Relaxed structures from a DFT study of an interstitial N2 molecule in amorphous Ga-Zn oxide (Ga:Zn = 5:1)

They can include metastable forms and reference structures, such as a clean host or a free molecule. Learned potentials proposed many of the starting structures, and made any amorphous part.

A periodic cell (Ga60N2O102Zn12), relaxed in r2SCAN:
176
Lattice="12.7802 0 0 0 12.7802 0 0 0 12.7802" pbc="T T T"
O 9.881 12.525 0.089
Ga 9.303 10.699 0.232
O 3.017 11.58 0.187
O 0.724 2.437 0.349
O 3.214 1.595 0.46
O 10.915 4.478 0.619
Zn 8.218 7.318 0.604
Ga 5.144 8.626 0.626
O 5.89 12.681 0.606
O 6.912 4.133 0.818
O 2.785 4.763 0.817
Ga 11.795 2.842 0.875
Ga 4.137 0.132 0.978
O 9.395 9.012 1.001
O 0.59 9.795 1.008
O 8.428 1.571 1.182
O 4.535 7.013 1.183
Ga 5.781 5.573 1.256
O 1.968 7.411 1.392
Zn 2.253 3.077 1.503
Ga 1.797 11.014 1.589
O 11.945 7.298 1.847
O 8.284 11.616 1.842
O 11.193 1.444 1.949
Ga 9.663 0.267 2.008
Ga 7.555 2.961 2.023
Ga 3.156 6.058 2.094
O 1.24 12.71 2.096
Ga 6.804 0.043 2.196
O 7.108 6.619 2.196
Ga 0.648 8.354 2.199
O 5.403 9.559 2.2
Ga 10.332 8.135 2.265
Ga 11.392 5.509 2.368
O 9.667 6.393 2.371
O 12.32 3.878 2.544
O 10.957 11.672 2.519
Ga 12.322 0.138 2.743
O 6.285 1.795 2.746
O 4.738 5.038 2.701
O 3.963 12.42 2.716
O 8.643 3.941 3.13
O 2.496 10.225 3.139
Ga 4.323 10.65 3.216
Zn 6.246 8.069 3.287
O 2.082 2.497 3.432
Ga 8.253 5.759 3.494
O 2.175 5.746 3.577
Zn 7.921 10.644 3.566
Zn 2.465 0.52 3.685
O 9.067 0.951 3.706
O 6.447 11.902 3.782
O 10.584 8.94 3.92
Zn 9.796 2.691 4.005
Ga 0.122 2.928 4.017
O 0.536 8.589 4.018
O 7.847 8.84 4.031
Ga 10.851 10.815 4.174
O 12.515 1.149 4.275
O 11.634 6.013 4.285
Ga 5.649 1.968 4.473
Ga 5.064 5.307 4.499
O 4.958 7.262 4.503
O 4.63 3.438 4.713
O 12.487 11.384 4.683
Ga 2.764 3.477 4.948
O 6.873 5.191 4.855
Ga 11.948 7.738 4.902
Zn 1.32 10.239 4.893
O 4.762 10.253 4.997
O 9.286 11.227 4.992
O 4.556 0.631 5.125
O 11.125 3.401 5.136
Ga 2.181 6.534 5.149
O 8.957 6.593 5.135
O 0.946 3.993 5.29
Ga 8.613 0.275 5.374
Ga 9.044 8.467 5.4
O 7.188 1.893 5.509
O 1.912 12.537 5.455
Ga 5.583 11.892 5.573
Ga 4.455 8.557 5.702
Ga 12.26 5.046 5.755
Ga 0.05 0.11 5.875
O 3.439 5.255 5.899
O 2.653 8.188 5.857
O 0.555 6.725 6.103
Ga 7.939 5.653 6.323
O 10.79 8.243 6.305
O 7.259 12.15 6.38
O 9.866 1.019 6.522
O 2.879 2.381 6.508
Ga 3.246 0.484 6.583
O 12.701 1.785 6.854
Ga 11.021 2.658 6.862
O 8.136 9.168 6.936
O 0.74 9.845 6.905
Ga 7.118 2.83 7.044
O 8.473 4.12 7.168
O 4.513 12.003 7.207
Ga 1.321 8.156 7.288
O 11.835 12.12 7.338
O 11.675 4.505 7.428
O 5.085 8.396 7.382
Ga 3.767 4.375 7.539
Ga 7.946 10.934 7.539
O 5.605 3.864 7.554
O 7.17 6.588 7.732
Ga 1.379 2.288 7.839
Ga 10.999 8.045 8.124
Ga 10.387 0.237 8.225
O 2.153 0.579 8.161
Ga 6.845 8.469 8.189
Ga 12.493 10.663 8.227
O 2.157 3.963 8.314
O 7.578 2.087 8.638
O 10.373 2.265 8.589
O 12.756 7.623 8.551
O 6.52 10.441 8.648
Ga 6.189 5.293 8.679
O 2.475 7.827 8.742
O 9.168 11.631 8.718
O 4.407 5.733 8.771
O 10.204 6.598 8.909
Ga 4.258 7.586 8.871
O 10.98 9.699 8.875
Ga 5.044 11.545 8.907
Ga 11.55 5.327 9.076
Zn 8.858 3.563 9.184
O 0.374 2.624 9.617
Ga 1.997 12.29 9.638
O 5.796 8.005 9.803
O 8.308 8.664 9.757
O 3.42 11.018 9.771
O 0.614 11.106 9.762
O 5.35 0.204 9.985
O 11.203 0.368 9.965
Ga 6.643 1.467 10.032
Ga 1.466 4.04 10.048
O 7.405 4.94 9.97
O 0.368 5.519 10.05
Ga 1.194 7.231 10.002
Zn 8.617 6.707 10.1
Ga 9.581 10.253 10.059
Ga 11.425 2.286 10.155
O 10.618 4.219 10.277
O 2.371 0.743 10.935
O 5.688 2.69 11.026
O 2.942 3.694 10.999
Ga 6.841 9.181 10.96
O 7.922 0.647 11.083
Zn 3.88 1.975 11.229
O 2.645 6.569 11.235
O 0.982 8.568 11.28
O 5.617 10.551 11.392
N 10.93 7.773 11.51
O 8.234 10.549 11.482
Ga 3.807 10.65 11.528
O 10.85 10.592 11.508
O 8.52 3.298 11.617
Zn 0.092 10.247 11.624
Ga 6.73 4.099 11.665
Zn 6.771 12.043 11.728
Ga 11.306 12.494 11.666
N 11.662 7.082 11.94
O 10.914 1.993 11.978
Ga 9.8 4.631 11.974
Ga 3.551 5.124 11.956
O 8.825 6.17 11.956
O 5.364 5.336 12.105
Ga 9.028 1.559 12.199
O 0.206 12.265 12.34
O 3.665 9.04 12.367
Ga 1.46 0.846 12.549
Ga 2.227 7.908 12.458
O 6.733 8.293 12.578

A periodic cell (Ga60N2O102Zn12), relaxed in HSE06:
176
Lattice="12.7802 0 0 0 12.7802 0 0 0 12.7802" pbc="T T T"
O 9.882 12.512 0.095
Ga 9.324 10.691 0.214
O 3.022 11.575 0.185
O 3.2 1.592 0.449
O 0.709 2.427 0.356
O 10.914 4.475 0.616
Zn 8.212 7.329 0.597
Ga 5.139 8.611 0.638
O 5.875 12.675 0.607
O 6.876 4.104 0.827
O 2.782 4.765 0.822
Ga 11.786 2.844 0.878
Ga 4.122 0.136 0.97
O 9.405 9.021 1.01
O 0.617 9.796 1.026
O 8.451 1.586 1.179
O 4.529 6.998 1.176
Ga 5.768 5.558 1.264
O 1.966 7.418 1.382
Zn 2.244 3.075 1.493
Ga 1.824 11.009 1.61
O 11.187 1.443 1.942
O 11.944 7.301 1.865
O 8.272 11.637 1.858
Ga 9.65 0.271 2.012
Ga 7.55 2.944 2.023
Ga 3.145 6.063 2.093
O 1.224 12.698 2.088
Ga 6.773 0.009 2.203
O 7.106 6.606 2.188
Ga 0.653 8.351 2.204
O 5.388 9.535 2.209
Ga 10.331 8.134 2.275
Ga 11.393 5.515 2.376
O 9.67 6.394 2.38
O 10.951 11.683 2.526
O 12.299 3.877 2.55
Ga 12.313 0.145 2.733
O 4.721 5.045 2.707
O 3.945 12.44 2.704
O 6.309 1.76 2.769
O 8.627 3.938 3.126
O 2.534 10.253 3.158
Ga 4.375 10.685 3.234
Zn 6.25 8.061 3.295
O 2.075 2.501 3.432
Ga 8.249 5.753 3.487
O 2.159 5.79 3.571
Zn 7.919 10.647 3.579
Zn 2.439 0.516 3.674
O 9.067 0.96 3.716
O 6.355 11.817 3.744
O 10.586 8.944 3.922
Zn 9.791 2.706 4.006
Ga 0.127 2.932 4.014
O 0.532 8.603 4.018
O 7.856 8.836 4.033
Ga 10.851 10.816 4.167
O 12.524 1.153 4.265
O 11.634 6.016 4.292
Ga 5.65 1.953 4.485
Ga 5.06 5.297 4.497
O 4.972 7.249 4.519
O 4.629 3.423 4.701
O 12.474 11.39 4.691
O 6.867 5.188 4.851
Ga 11.96 7.737 4.904
Zn 1.322 10.261 4.878
Ga 2.767 3.449 4.957
O 4.748 10.241 5.024
O 9.288 11.241 4.979
O 4.568 0.614 5.136
O 11.128 3.397 5.144
O 8.941 6.585 5.131
Ga 2.175 6.512 5.164
O 0.95 4.001 5.28
Ga 8.632 0.281 5.381
Ga 9.047 8.452 5.399
O 7.178 1.888 5.53
O 1.906 12.533 5.452
Ga 5.571 11.871 5.596
Ga 4.452 8.543 5.704
Ga 12.261 5.044 5.753
Ga 0.049 0.113 5.868
O 3.436 5.23 5.893
O 2.663 8.151 5.877
O 0.551 6.724 6.106
Ga 7.923 5.653 6.317
O 10.79 8.227 6.3
O 7.265 12.13 6.345
O 9.873 1.018 6.532
O 2.867 2.35 6.493
Ga 3.241 0.466 6.579
O 12.71 1.784 6.848
Ga 11.039 2.657 6.867
O 8.143 9.165 6.931
O 0.751 9.849 6.901
Ga 7.109 2.835 7.054
O 8.45 4.13 7.174
O 4.511 12.003 7.22
Ga 1.335 8.167 7.289
O 11.845 12.128 7.341
O 11.674 4.508 7.425
O 5.094 8.388 7.378
Ga 3.779 4.4 7.547
Ga 7.949 10.93 7.523
O 5.603 3.875 7.56
O 7.173 6.591 7.731
Ga 1.391 2.272 7.834
Ga 11.019 8.049 8.117
Ga 10.394 0.233 8.224
O 2.156 0.571 8.161
Ga 6.848 8.475 8.181
Ga 12.499 10.665 8.216
O 2.187 3.932 8.314
O 12.776 7.654 8.549
O 7.566 2.101 8.648
O 10.378 2.27 8.585
O 6.52 10.442 8.618
Ga 6.199 5.301 8.68
O 2.487 7.839 8.748
O 9.169 11.626 8.702
O 4.419 5.748 8.764
O 10.23 6.61 8.918
Ga 4.269 7.596 8.864
O 10.982 9.705 8.859
Ga 5.049 11.541 8.917
Ga 11.55 5.319 9.075
Zn 8.853 3.567 9.18
O 0.368 2.638 9.607
Ga 2.004 12.291 9.639
O 0.62 11.112 9.746
O 5.805 8.016 9.793
O 8.312 8.676 9.759
O 3.424 11.027 9.784
O 5.362 0.205 9.974
O 11.192 0.374 9.964
Ga 6.64 1.47 10.04
Ga 1.466 4.046 10.03
O 7.399 4.947 9.979
O 0.38 5.529 10.015
Ga 1.202 7.247 9.999
Ga 9.578 10.253 10.045
Ga 11.424 2.287 10.149
Zn 8.634 6.716 10.099
O 10.617 4.22 10.278
O 2.36 0.748 10.932
O 5.681 2.691 11.023
O 2.925 3.717 11.005
Ga 6.842 9.184 10.96
O 7.918 0.663 11.095
Zn 3.86 2 11.232
O 2.635 6.579 11.244
O 0.987 8.578 11.279
O 5.624 10.562 11.349
N 10.988 7.744 11.546
O 8.237 10.55 11.484
O 10.842 10.594 11.492
Ga 3.821 10.65 11.533
O 8.512 3.315 11.629
Zn 0.095 10.262 11.603
Ga 6.716 4.094 11.67
Zn 6.78 12.044 11.736
Ga 11.292 12.498 11.662
O 10.904 1.992 11.967
Ga 9.799 4.636 11.974
Ga 3.54 5.139 11.965
O 8.849 6.186 11.954
N 11.702 7.04 11.97
O 5.354 5.326 12.114
Ga 9.026 1.577 12.2
O 0.195 12.271 12.319
O 3.679 9.042 12.366
Ga 1.447 0.846 12.54
Ga 2.229 7.926 12.457
O 6.726 8.308 12.578
